Relaxed structures from a DFT study of interstitial H in amorphous In-Ga oxide (In:Ga = 1:1)

They can include metastable forms and reference structures, such as a clean host or a free molecule. Learned potentials proposed many of the starting structures, and made any amorphous part.

A periodic cell (Ga36HIn36O108, charge +1), relaxed in r2SCAN:
181
Lattice="13.3057 0 0 0 13.3057 0 0 0 13.3057" pbc="T T T"
In 8.743 6.205 0.104
O 11.598 10.798 0.085
O 10.253 7.661 0.317
In 0.621 1.655 0.505
O 2.226 5.787 0.482
O 5.282 2.701 0.555
O 8.037 4.19 0.729
In 5.975 8.323 0.732
O 6.647 6.282 0.823
Ga 11.826 4.054 0.875
O 6.034 10.421 0.861
Ga 9.13 2.76 1.045
In 2.884 7.578 1.069
Ga 7.872 0.01 1.333
O 12.582 5.651 1.343
Ga 2.245 10.973 1.294
Ga 3.631 2.848 1.445
O 11.907 0.528 1.506
In 12.909 9.585 1.521
O 9.466 12.485 1.485
O 1.808 9.212 1.602
O 9.319 9.604 1.812
H 11.207 1.012 1.97
O 8.019 1.699 2.008
O 0.022 3.15 1.955
O 10.56 3.392 2.003
In 1.163 5.014 2.042
O 0.537 11.357 1.991
O 1.171 0.648 2.279
O 4.546 7.916 2.302
O 9.213 6.244 2.393
O 6.445 12.996 2.407
O 4.01 1.36 2.492
Ga 9.901 7.976 2.502
O 3.45 11.79 2.454
In 7.143 5.29 2.632
O 11.787 8.205 2.638
O 2.837 3.921 2.684
Ga 9.727 11.145 2.724
Ga 12.849 12.66 2.699
In 6.054 1.819 2.829
In 5.52 11.185 2.847
O 5.565 3.91 3.031
Ga 2.795 0.125 3.113
O 11.452 11.386 3.324
O 1.053 6.658 3.408
O 8.265 3.876 3.74
O 6.245 9.344 3.672
In 0.001 2.067 3.792
In 10.168 4.622 3.784
Ga 12.607 7.096 3.857
Ga 4.06 4.359 4.014
O 8.369 11.291 3.967
Ga 5.093 7.772 4.065
O 11.983 5.418 4.205
O 6.561 6.606 4.243
O 12.644 0.171 4.32
O 9.293 8.452 4.28
O 3.752 6.139 4.425
Ga 7.805 9.588 4.583
O 2.275 0.384 4.825
O 6.799 1.537 4.774
O 11.528 2.886 4.845
O 5.75 12.068 4.861
O 1.093 3.294 4.997
Ga 2.093 6.694 4.96
In 7.667 12.987 5.009
Ga 11.488 12.029 5.154
Ga 7.655 3.069 5.271
O 10.048 13.264 5.406
O 4.036 3.235 5.462
O 12.103 7.934 5.451
O 1.569 8.42 5.523
O 9.099 5.635 5.619
O 4.466 8.381 5.736
Ga 10.454 8.681 5.726
Ga 7.295 5.991 5.8
O 10.509 10.502 5.831
Ga 10.62 1.649 5.87
In 12.906 4.441 5.902
O 2.991 11.134 5.921
In 2.425 2.08 6.147
O 6.616 4.296 6.156
Ga 2.961 9.377 6.176
O 9.045 2.556 6.322
O 1.057 5.962 6.296
O 7.806 9.726 6.397
O 12.766 11.773 6.455
In 4.644 12.239 6.528
In 1.415 12.502 6.504
O 0.776 1.157 7.13
In 0.171 7.819 7.069
O 7.827 12.829 7.105
In 4.861 3.962 7.244
O 11.598 5.49 7.235
Ga 9.848 5.954 7.239
In 9.219 11.296 7.221
O 3.252 0.262 7.309
O 9.719 7.828 7.284
O 6.85 6.874 7.384
O 11.244 1.995 7.626
O 3.791 5.711 7.628
In 4.659 7.536 7.744
Ga 7.654 8.682 7.943
O 0.243 3.893 8.003
O 2.872 8.796 7.986
O 3.105 3.019 8.11
Ga 13.002 2.101 8.221
O 12.266 9.142 8.218
O 1.143 11.13 8.215
Ga 12.524 11.054 8.238
In 9.422 2.761 8.373
O 5.554 11.886 8.382
O 5.838 9.049 8.456
In 2.111 4.911 8.615
O 9.07 4.887 8.606
O 10.81 11.772 8.553
Ga 6.91 13.241 8.679
O 5.455 1.195 8.788
Ga 12.337 5.399 8.921
O 0.553 6.515 8.886
O 8.813 10.003 8.851
O 5.982 4.17 9.039
O 7.863 1.678 9.134
In 3.386 1.16 9.199
In 10.432 8.463 9.248
Ga 2.079 9.948 9.219
In 7.231 5.788 9.416
Ga 5.275 10.463 9.471
O 8.194 7.705 9.623
Ga 6.263 2.536 9.745
O 11.03 6.522 9.824
O 13.035 1.399 9.914
O 3.536 10.642 10.148
O 12.085 4.104 10.233
O 7.729 12.626 10.241
O 2.861 6.549 10.284
In 9.619 11.469 10.295
O 12.919 11.606 10.306
O 9.838 2.765 10.486
O 5.761 6.987 10.467
Ga 1.194 7.23 10.545
O 1.046 9.037 10.473
O 2.257 13.243 10.555
O 1.802 3.918 10.651
Ga 0.41 13.18 10.735
In 10.037 4.877 10.789
O 4.172 2.163 10.949
Ga 7.007 8.31 10.948
O 6.265 10.001 10.947
O 10.742 9.578 10.998
O 10.418 13.28 11.197
In 8.536 1.1 11.291
In 11.543 1.891 11.335
Ga 0.199 4.34 11.408
O 8.015 5.326 11.445
O 6.826 2.489 11.521
Ga 4.247 6.597 11.473
Ga 3.191 11.899 11.512
O 0.159 6.157 11.632
In 12.765 10.052 11.615
Ga 3.204 3.513 11.77
O 4.518 4.816 12.01
O 4.854 12.532 11.952
O 8.815 11.223 12.277
O 12.973 0.427 12.391
In 5.351 1.16 12.446
In 6.702 11.431 12.388
O 7.75 8.279 12.64
O 12.745 3.2 12.688
In 6.42 4.296 12.723
O 10.66 5.089 12.808
O 4.285 7.867 12.79
O 2.09 11.403 12.837
O 7.228 0.161 12.912
O 9.875 1.691 13.028
In 12.059 6.813 13.037
O 13.107 8.574 13.014
In 9.672 9.532 12.985
In 10.857 12.764 13.193
O 2.476 2.636 13.295

A periodic cell (Ga36HIn36O108, charge +1), relaxed in HSE06:
181
Lattice="13.3057 0 0 0 13.3057 0 0 0 13.3057" pbc="T T T"
O 2.464 2.655 0.016
In 8.732 6.202 0.101
O 11.594 10.795 0.073
O 10.237 7.654 0.299
In 0.628 1.665 0.515
O 5.272 2.675 0.529
O 2.221 5.831 0.493
O 8.024 4.194 0.715
In 5.98 8.316 0.73
O 6.668 6.298 0.849
Ga 11.821 4.055 0.865
O 6.036 10.406 0.877
Ga 9.121 2.769 1.035
In 2.904 7.601 1.073
Ga 7.864 0.02 1.309
O 12.589 5.642 1.322
Ga 2.243 10.993 1.308
O 11.899 0.512 1.508
Ga 3.643 2.843 1.452
In 12.92 9.578 1.501
O 9.45 12.483 1.466
O 1.81 9.225 1.569
O 9.339 9.612 1.807
H 11.197 0.984 1.97
O 8 1.707 1.98
O 0.022 3.155 1.952
O 10.546 3.412 1.988
In 1.169 5.026 2.022
O 0.525 11.343 2.006
O 1.17 0.647 2.28
O 4.555 7.929 2.306
O 9.216 6.256 2.397
O 6.428 12.999 2.365
O 4.009 1.375 2.525
Ga 9.903 7.985 2.503
O 3.446 11.797 2.478
In 7.128 5.29 2.634
O 11.793 8.208 2.621
O 2.84 3.939 2.667
Ga 9.721 11.158 2.72
Ga 12.849 12.659 2.708
In 6.056 1.804 2.838
In 5.523 11.203 2.854
O 5.558 3.896 3.026
Ga 2.789 0.136 3.129
O 11.433 11.416 3.337
O 1.037 6.657 3.398
O 8.263 3.898 3.739
O 6.232 9.374 3.704
In 13.281 2.082 3.782
In 10.156 4.648 3.761
Ga 12.597 7.099 3.852
Ga 4.052 4.362 4.007
O 8.37 11.305 3.97
Ga 5.096 7.785 4.066
O 11.958 5.431 4.209
O 6.55 6.604 4.243
O 12.641 0.192 4.311
O 9.293 8.475 4.276
O 3.735 6.139 4.424
Ga 7.805 9.606 4.591
O 2.28 0.379 4.846
O 6.846 1.535 4.755
O 11.521 2.9 4.829
Ga 2.077 6.702 4.945
O 5.762 12.104 4.865
O 1.064 3.259 5.022
In 7.689 12.989 5.036
Ga 11.481 12.049 5.161
Ga 7.665 3.081 5.27
O 12.093 7.947 5.437
O 10.053 13.29 5.398
O 4.006 3.261 5.472
O 1.569 8.421 5.539
O 9.084 5.636 5.631
O 4.451 8.378 5.733
Ga 10.447 8.691 5.727
Ga 7.286 5.987 5.799
O 10.512 10.512 5.846
Ga 10.62 1.671 5.86
In 12.897 4.443 5.893
O 2.996 11.138 5.948
O 6.595 4.294 6.135
In 2.425 2.076 6.156
Ga 2.955 9.382 6.188
O 9.052 2.575 6.326
O 1.011 5.98 6.256
O 7.823 9.709 6.406
O 12.769 11.801 6.455
In 4.649 12.239 6.525
In 1.427 12.508 6.527
In 0.152 7.81 7.048
O 7.856 12.802 7.112
O 0.821 1.149 7.192
In 4.845 3.996 7.235
O 11.588 5.455 7.234
Ga 9.846 5.947 7.244
In 9.227 11.267 7.247
O 3.287 0.271 7.314
O 9.734 7.819 7.282
O 6.836 6.868 7.38
O 11.261 2.011 7.608
O 3.776 5.721 7.663
In 4.655 7.54 7.724
O 0.263 3.895 8.005
Ga 7.646 8.671 7.951
O 2.897 8.813 7.994
O 3.129 3.021 8.123
Ga 13.012 2.106 8.231
O 12.268 9.129 8.204
Ga 12.525 11.042 8.219
O 1.135 11.11 8.205
In 9.452 2.766 8.371
O 5.579 11.859 8.358
O 5.835 9.03 8.47
O 9.065 4.878 8.609
O 10.816 11.738 8.573
In 2.119 4.89 8.662
Ga 6.929 13.218 8.677
O 5.479 1.151 8.86
Ga 12.342 5.401 8.911
O 0.561 6.507 8.876
O 8.822 9.98 8.86
O 6.002 4.16 9.011
O 7.895 1.678 9.101
In 3.404 1.164 9.202
In 10.436 8.456 9.24
Ga 2.077 9.947 9.223
In 7.23 5.784 9.422
Ga 5.267 10.457 9.465
O 8.176 7.695 9.619
Ga 6.321 2.532 9.704
O 11.015 6.514 9.796
O 13.01 1.394 9.922
O 3.532 10.656 10.143
O 12.084 4.116 10.224
O 7.783 12.634 10.216
O 2.849 6.533 10.318
In 9.624 11.453 10.307
O 12.951 11.604 10.323
O 9.857 2.753 10.482
O 5.764 6.967 10.485
Ga 1.186 7.223 10.542
O 1.044 9.029 10.468
O 2.261 13.242 10.539
O 1.796 3.925 10.678
Ga 0.417 13.189 10.743
In 10.041 4.871 10.784
Ga 6.993 8.308 10.945
O 6.257 10.002 10.943
O 4.135 2.14 10.977
O 10.742 9.566 10.989
O 10.424 13.259 11.232
In 8.551 1.088 11.282
In 11.541 1.876 11.354
Ga 0.182 4.346 11.408
O 8.019 5.31 11.441
O 6.832 2.475 11.492
Ga 4.249 6.583 11.486
Ga 3.197 11.912 11.511
O 0.136 6.162 11.625
In 12.747 10.044 11.598
Ga 3.2 3.501 11.789
O 4.524 4.801 12.024
O 4.866 12.524 11.953
O 8.784 11.178 12.258
O 12.992 0.45 12.4
In 5.364 1.15 12.412
In 6.687 11.404 12.411
O 7.735 8.273 12.633
O 12.734 3.203 12.686
In 6.426 4.262 12.703
O 10.653 5.099 12.795
O 4.3 7.855 12.799
O 7.232 0.144 12.883
O 2.125 11.445 12.862
O 9.863 1.701 13.02
In 12.047 6.813 13.04
O 13.075 8.578 13.001
In 9.669 9.523 12.984
In 10.867 12.752 13.208

A periodic cell (Ga36HIn36O108, charge -1), relaxed in r2SCAN:
181
Lattice="13.3057 0 0 0 13.3057 0 0 0 13.3057" pbc="T T T"
O 2.427 2.618 0.007
In 11.03 12.921 0.04
O 11.659 10.871 0.104
O 10.209 7.649 0.26
O 2.272 5.827 0.461
In 0.545 1.613 0.573
O 5.256 2.648 0.567
O 6.159 5.97 0.617
O 8.098 4.313 0.727
Ga 11.852 4.103 0.879
In 6.137 8.159 0.857
O 6.067 10.313 0.941
In 2.996 7.603 1.044
Ga 9.181 2.862 1.052
Ga 7.924 0.061 1.292
O 12.618 5.706 1.332
Ga 2.265 10.974 1.313
O 12.099 0.611 1.523
Ga 3.582 2.8 1.451
O 9.484 12.492 1.452
O 1.869 9.206 1.595
In 12.94 9.596 1.587
O 9.44 9.658 1.824
O 8.01 1.774 1.919
O 0.047 3.231 1.944
O 8.035 7.193 1.883
O 10.573 3.521 2.026
In 1.202 5.075 2.025
O 0.6 11.348 2.099
O 6.474 13.009 2.333
O 1.271 0.71 2.355
O 4.615 7.861 2.352
O 3.501 11.796 2.435
O 4.031 1.371 2.54
In 7.006 5.377 2.522
Ga 9.718 7.919 2.498
O 11.76 8.251 2.629
O 2.848 3.937 2.671
Ga 9.759 11.191 2.735
Ga 12.864 12.709 2.681
In 6.066 1.824 2.781
In 5.562 11.198 2.847
H 10.127 6.314 2.888
O 5.583 3.897 3.084
Ga 2.84 0.109 3.151
O 11.478 11.433 3.331
O 1.052 6.709 3.403
In 13.18 2.087 3.702
O 8.271 4.057 3.694
Ga 12.553 7.075 3.784
O 6.182 9.394 3.804
In 10.256 4.592 3.892
Ga 4.056 4.355 4.016
O 8.365 11.313 3.952
Ga 5.097 7.77 4.141
O 12.132 5.353 4.232
O 6.518 6.572 4.295
O 9.229 8.461 4.31
O 12.749 0.152 4.375
O 3.725 6.127 4.431
Ga 7.79 9.625 4.615
O 6.885 1.57 4.697
O 11.479 2.891 4.817
O 5.772 12.159 4.838
O 2.484 0.269 4.912
O 1.056 3.177 4.992
Ga 2.081 6.722 4.955
In 7.712 13.017 5.011
Ga 7.672 3.14 5.18
Ga 11.543 12.045 5.151
O 12.074 7.899 5.425
O 10.075 13.259 5.391
O 4.017 3.232 5.472
O 1.573 8.433 5.581
O 9.129 5.637 5.663
Ga 10.447 8.694 5.7
Ga 10.605 1.646 5.845
Ga 7.314 5.984 5.811
O 4.473 8.303 5.831
O 10.528 10.516 5.822
In 12.994 4.434 5.927
O 3.034 11.074 5.979
In 2.426 2.035 6.14
O 6.635 4.286 6.171
O 9.046 2.589 6.262
O 1.11 5.958 6.322
Ga 2.999 9.323 6.269
O 7.827 9.784 6.43
O 12.782 11.756 6.484
In 4.639 12.276 6.489
In 1.442 12.455 6.513
In 0.129 7.791 7.051
O 7.892 12.865 7.095
O 0.799 1.111 7.151
In 4.865 3.953 7.241
O 11.642 5.523 7.235
In 9.266 11.311 7.246
Ga 9.885 5.993 7.267
O 9.731 7.86 7.295
O 3.258 0.233 7.37
O 6.885 6.879 7.398
O 11.25 2.011 7.582
O 3.812 5.694 7.673
In 4.699 7.502 7.898
Ga 7.685 8.702 7.949
O 0.264 3.878 7.999
O 3.112 3.005 8.119
O 2.921 8.761 8.073
Ga 13.009 2.089 8.188
O 12.27 9.13 8.227
O 1.167 11.072 8.202
In 9.432 2.79 8.327
Ga 12.546 11.038 8.266
O 5.601 11.915 8.335
O 5.872 9.093 8.452
O 9.102 4.896 8.601
O 10.841 11.785 8.589
In 2.13 4.906 8.653
Ga 6.951 13.27 8.655
O 5.475 1.198 8.826
Ga 12.34 5.421 8.936
O 0.558 6.52 8.897
O 8.856 10.013 8.872
O 6.003 4.17 9.023
O 7.878 1.72 9.083
In 3.403 1.159 9.218
In 10.442 8.489 9.281
Ga 2.098 9.934 9.251
In 7.251 5.793 9.4
Ga 5.287 10.52 9.443
O 8.175 7.726 9.632
Ga 6.311 2.551 9.737
O 11.015 6.53 9.814
O 13.002 1.387 9.871
O 3.55 10.684 10.139
O 12.09 4.114 10.224
O 7.813 12.674 10.187
O 2.847 6.531 10.311
O 5.672 6.998 10.331
In 9.644 11.475 10.348
O 12.97 11.595 10.28
O 9.86 2.74 10.443
O 1.07 9.042 10.515
Ga 1.196 7.233 10.563
O 2.263 13.229 10.55
O 1.765 3.888 10.651
Ga 0.421 13.194 10.691
In 10.049 4.856 10.802
Ga 6.904 8.327 10.896
O 6.228 10.037 10.935
O 4.132 2.089 11
O 10.813 9.604 11.023
In 8.57 1.093 11.308
In 11.554 1.894 11.336
O 10.434 13.249 11.32
Ga 0.184 4.352 11.429
O 8.012 5.287 11.38
O 6.829 2.469 11.524
Ga 4.252 6.56 11.505
Ga 3.175 11.893 11.533
O 0.142 6.171 11.639
In 12.825 10.108 11.672
Ga 3.16 3.461 11.776
O 4.486 4.739 11.869
O 4.835 12.478 12.044
O 8.714 11.076 12.222
O 13.015 0.455 12.325
In 5.37 1.116 12.444
In 6.66 11.335 12.503
O 7.639 8.176 12.564
O 12.738 3.206 12.692
In 6.359 4.245 12.751
O 10.681 5.107 12.795
O 4.359 7.891 12.76
O 2.053 11.386 12.844
O 7.248 0.114 12.874
O 9.885 1.792 13.013
In 12.034 6.852 13.04
In 9.797 9.599 13.042
O 13.101 8.605 13.054
In 8.593 6.31 13.259

A periodic cell (Ga36HIn36O108, charge -1), relaxed in HSE06:
181
Lattice="13.3057 0 0 0 13.3057 0 0 0 13.3057" pbc="T T T"
O 2.41 2.626 0.035
In 11.039 12.913 0.047
O 11.665 10.876 0.085
O 10.195 7.655 0.18
O 2.258 5.856 0.483
In 0.54 1.615 0.584
O 5.241 2.622 0.555
O 8.092 4.321 0.709
O 6.136 5.945 0.653
In 6.12 8.139 0.846
Ga 11.842 4.103 0.864
O 6.064 10.299 0.95
Ga 9.168 2.87 1.039
In 3.002 7.613 1.048
Ga 7.918 0.064 1.275
O 12.621 5.693 1.314
Ga 2.264 10.99 1.322
O 9.473 12.483 1.433
O 12.106 0.593 1.512
Ga 3.583 2.786 1.463
O 1.873 9.216 1.57
In 12.966 9.576 1.574
O 9.468 9.658 1.82
O 7.989 1.778 1.889
O 8.047 7.176 1.872
O 0.04 3.227 1.95
O 10.557 3.536 2.008
In 1.198 5.071 2.017
O 0.586 11.336 2.101
O 6.469 13.006 2.314
O 1.268 0.703 2.353
O 4.615 7.883 2.351
In 7.005 5.371 2.526
Ga 9.7 7.927 2.513
O 3.494 11.798 2.46
O 4.031 1.374 2.571
O 11.771 8.247 2.603
O 2.849 3.943 2.666
Ga 9.756 11.198 2.733
Ga 12.861 12.705 2.686
In 6.067 1.811 2.788
In 5.562 11.208 2.846
H 10.145 6.332 2.892
O 5.584 3.883 3.089
Ga 2.831 0.115 3.168
O 11.461 11.456 3.347
O 1.033 6.702 3.394
In 13.173 2.092 3.706
O 8.275 4.07 3.697
Ga 12.536 7.072 3.777
O 6.175 9.419 3.824
In 10.258 4.582 3.883
Ga 4.054 4.359 4.011
O 8.371 11.324 3.96
Ga 5.103 7.781 4.133
O 12.111 5.358 4.244
O 6.513 6.574 4.289
O 9.225 8.483 4.312
O 12.735 0.17 4.363
O 3.712 6.131 4.423
Ga 7.786 9.644 4.628
O 6.927 1.566 4.678
O 11.463 2.89 4.789
O 5.782 12.176 4.847
O 2.451 0.281 4.923
Ga 2.07 6.737 4.933
O 1.024 3.15 5.027
In 7.723 13.015 5.032
Ga 7.679 3.146 5.182
Ga 11.539 12.062 5.16
O 12.065 7.91 5.411
O 10.077 13.276 5.402
O 3.989 3.262 5.486
O 1.577 8.446 5.578
O 9.116 5.637 5.67
Ga 10.441 8.702 5.706
Ga 10.602 1.663 5.84
Ga 7.308 5.982 5.807
O 4.46 8.308 5.818
O 10.536 10.523 5.843
In 12.998 4.449 5.928
O 3.047 11.088 6.005
O 6.614 4.286 6.147
In 2.431 2.037 6.154
O 9.05 2.604 6.27
O 1.076 5.99 6.287
Ga 2.996 9.335 6.268
O 7.841 9.771 6.442
O 12.79 11.789 6.487
In 4.66 12.268 6.501
In 1.459 12.467 6.536
In 0.123 7.799 7.024
O 7.904 12.838 7.102
O 0.85 1.108 7.216
In 4.853 3.989 7.237
O 11.629 5.486 7.235
Ga 9.882 5.984 7.27
O 9.745 7.851 7.295
In 9.274 11.294 7.267
O 3.309 0.255 7.362
O 6.871 6.874 7.391
O 11.269 2.036 7.565
O 3.798 5.706 7.7
In 4.7 7.509 7.86
O 0.292 3.885 7.999
Ga 7.68 8.695 7.961
O 3.141 3.012 8.139
O 2.942 8.777 8.069
Ga 13.021 2.102 8.197
O 12.279 9.126 8.209
O 1.166 11.058 8.188
In 9.458 2.796 8.329
Ga 12.551 11.036 8.252
O 5.625 11.896 8.331
O 5.867 9.079 8.461
O 9.096 4.889 8.602
O 10.847 11.762 8.602
In 2.142 4.891 8.703
Ga 6.972 13.257 8.664
O 5.5 1.154 8.924
Ga 12.343 5.433 8.928
O 0.562 6.519 8.884
O 8.87 9.995 8.877
O 6.021 4.161 9
O 7.899 1.727 9.053
In 3.422 1.163 9.222
Ga 2.101 9.935 9.249
In 10.453 8.49 9.27
In 7.248 5.79 9.409
Ga 5.281 10.511 9.444
O 8.149 7.722 9.628
Ga 6.357 2.554 9.72
O 11.001 6.531 9.789
O 12.98 1.387 9.874
O 3.546 10.695 10.134
O 12.089 4.13 10.21
O 7.87 12.689 10.174
O 2.826 6.506 10.332
O 5.663 6.974 10.337
O 13.004 11.598 10.284
O 9.877 2.732 10.441
In 9.652 11.465 10.357
O 1.073 9.037 10.506
O 2.269 13.226 10.53
Ga 1.183 7.228 10.553
O 1.757 3.89 10.678
Ga 0.429 13.207 10.691
In 10.054 4.855 10.797
Ga 6.878 8.314 10.893
O 6.216 10.03 10.937
O 4.092 2.064 11.033
O 10.828 9.613 11.001
In 8.582 1.091 11.313
In 11.553 1.881 11.348
O 10.436 13.235 11.349
Ga 0.165 4.357 11.428
O 8.026 5.285 11.373
O 6.833 2.47 11.516
Ga 4.245 6.54 11.506
Ga 3.185 11.908 11.531
O 0.121 6.176 11.63
In 12.821 10.105 11.65
Ga 3.149 3.445 11.799
O 4.479 4.724 11.884
O 4.848 12.474 12.045
O 8.693 11.016 12.2
O 13.028 0.474 12.324
In 5.384 1.11 12.415
In 6.653 11.309 12.516
O 7.577 8.128 12.564
O 12.727 3.206 12.689
In 6.341 4.234 12.775
O 10.688 5.107 12.781
O 4.35 7.867 12.764
O 7.252 0.094 12.855
O 2.087 11.416 12.861
O 9.873 1.798 13.006
In 12.028 6.851 13.044
O 13.074 8.614 13.038
In 9.842 9.618 13.047
In 8.585 6.314 13.245

A periodic cell (Ga36HIn36O108, charge +1), relaxed in r2SCAN:
181
Lattice="13.3057 0 0 0 13.3057 0 0 0 13.3057" pbc="T T T"
O 2.427 2.635 0
In 8.719 6.25 0.075
O 11.598 10.843 0.096
O 10.247 7.673 0.304
O 2.166 5.838 0.473
In 0.532 1.613 0.552
O 5.273 2.705 0.555
O 8.048 4.22 0.733
In 5.951 8.318 0.738
Ga 11.864 4.104 0.793
O 6.637 6.274 0.835
Ga 9.053 2.74 0.945
O 6.012 10.413 0.879
In 2.848 7.614 1.086
Ga 2.237 11.009 1.309
Ga 7.879 13.297 1.319
Ga 3.596 2.808 1.434
O 12.56 5.685 1.359
O 9.455 12.445 1.428
O 12.003 0.66 1.501
In 12.901 9.664 1.555
O 1.797 9.255 1.653
O 9.318 9.598 1.822
O 8.028 1.693 1.987
O 13.28 3.205 1.958
O 10.573 3.319 1.963
In 1.161 5.017 2.045
O 0.544 11.437 2.008
O 1.258 0.755 2.334
H 11 2.489 2.258
O 4.532 7.913 2.312
O 9.246 6.239 2.413
O 6.463 12.992 2.407
O 4.041 1.367 2.508
Ga 9.916 7.984 2.515
O 3.47 11.803 2.453
In 7.157 5.301 2.641
O 11.799 8.228 2.638
Ga 12.76 12.729 2.643
O 2.866 3.945 2.658
Ga 9.718 11.157 2.714
In 6.065 1.819 2.817
In 5.527 11.187 2.861
Ga 2.829 0.128 3.134
O 5.613 3.912 3.067
O 11.445 11.394 3.301
O 1.068 6.666 3.404
O 8.31 3.884 3.731
O 6.248 9.341 3.684
In 0.052 2.033 3.776
In 10.135 4.748 3.926
Ga 12.632 7.131 3.86
Ga 4.078 4.359 4.002
O 8.362 11.287 3.959
Ga 5.095 7.774 4.071
O 11.999 5.446 4.196
O 12.705 0.135 4.34
O 6.576 6.616 4.251
O 9.303 8.447 4.293
O 3.767 6.137 4.431
Ga 7.812 9.586 4.592
O 6.818 1.539 4.758
O 11.527 2.891 4.758
O 2.37 0.367 4.862
O 5.756 12.08 4.867
O 1.113 3.295 4.977
Ga 2.11 6.7 4.957
In 7.682 12.986 5.004
Ga 11.51 12.04 5.141
Ga 7.653 3.076 5.252
O 10.059 13.276 5.37
O 4.049 3.246 5.462
O 12.114 7.945 5.46
O 1.581 8.429 5.507
O 9.093 5.676 5.659
O 4.471 8.377 5.745
Ga 10.465 8.698 5.739
Ga 10.633 1.663 5.812
Ga 7.28 6.006 5.822
O 10.509 10.52 5.82
In 12.934 4.443 5.875
O 2.998 11.135 5.923
In 2.449 2.084 6.149
O 6.628 4.3 6.157
Ga 2.97 9.381 6.176
O 9.071 2.592 6.28
O 1.056 5.978 6.284
O 7.821 9.729 6.406
O 12.762 11.771 6.467
In 4.633 12.268 6.521
In 1.412 12.502 6.484
O 0.766 1.168 7.055
In 0.199 7.846 7.069
O 7.853 12.843 7.096
In 4.866 3.973 7.246
O 11.576 5.424 7.212
In 9.236 11.303 7.235
O 3.244 0.266 7.342
Ga 9.852 5.977 7.291
O 9.737 7.844 7.3
O 6.847 6.884 7.401
O 11.259 2.015 7.566
O 3.793 5.719 7.631
In 4.655 7.545 7.759
O 0.264 3.9 7.983
Ga 7.655 8.702 7.96
O 2.85 8.786 7.983
O 3.115 3.025 8.114
Ga 13.015 2.106 8.164
O 12.276 9.149 8.218
O 1.156 11.133 8.202
In 9.442 2.773 8.334
Ga 12.534 11.061 8.251
O 5.568 11.899 8.37
O 5.834 9.063 8.456
In 2.125 4.915 8.631
O 9.048 4.885 8.611
O 10.817 11.779 8.572
Ga 6.924 13.254 8.662
O 5.472 1.209 8.805
Ga 12.345 5.385 8.887
O 0.549 6.517 8.876
O 8.826 10.008 8.861
O 5.977 4.187 9.046
O 7.88 1.703 9.101
In 3.408 1.172 9.216
Ga 2.077 9.955 9.218
In 10.448 8.481 9.262
In 7.227 5.802 9.432
Ga 5.273 10.483 9.464
O 8.184 7.718 9.639
Ga 6.302 2.554 9.735
O 13.048 1.383 9.84
O 11.008 6.503 9.765
O 3.535 10.65 10.142
O 12.096 4.109 10.219
O 7.758 12.651 10.212
O 2.848 6.556 10.286
In 9.636 11.474 10.323
O 12.942 11.6 10.283
O 9.865 2.755 10.443
O 5.75 6.989 10.487
Ga 1.18 7.242 10.536
O 1.044 9.048 10.477
O 2.275 13.24 10.543
O 1.804 3.934 10.654
Ga 0.433 13.181 10.682
In 10.05 4.864 10.787
O 4.163 2.167 10.973
Ga 6.993 8.324 10.962
O 10.775 9.577 11.016
O 6.227 9.999 10.955
In 8.557 1.088 11.27
In 11.573 1.877 11.269
O 10.433 13.26 11.264
Ga 0.202 4.362 11.4
O 6.844 2.503 11.519
O 8.028 5.324 11.453
Ga 4.226 6.602 11.486
Ga 3.187 11.897 11.516
O 0.124 6.182 11.621
In 12.785 10.089 11.643
Ga 3.184 3.504 11.797
O 4.495 4.821 12.029
O 4.847 12.535 11.961
O 8.73 11.143 12.218
O 12.999 0.452 12.312
In 5.366 1.165 12.435
In 6.667 11.416 12.41
O 12.749 3.203 12.66
In 6.4 4.307 12.732
O 7.726 8.259 12.657
O 10.661 5.082 12.827
O 4.258 7.872 12.804
O 2.083 11.392 12.836
O 7.23 0.16 12.899
O 9.867 1.746 12.971
In 9.699 9.575 13.008
In 12.077 6.868 13.063
O 13.126 8.622 13.055
In 10.987 12.898 13.299
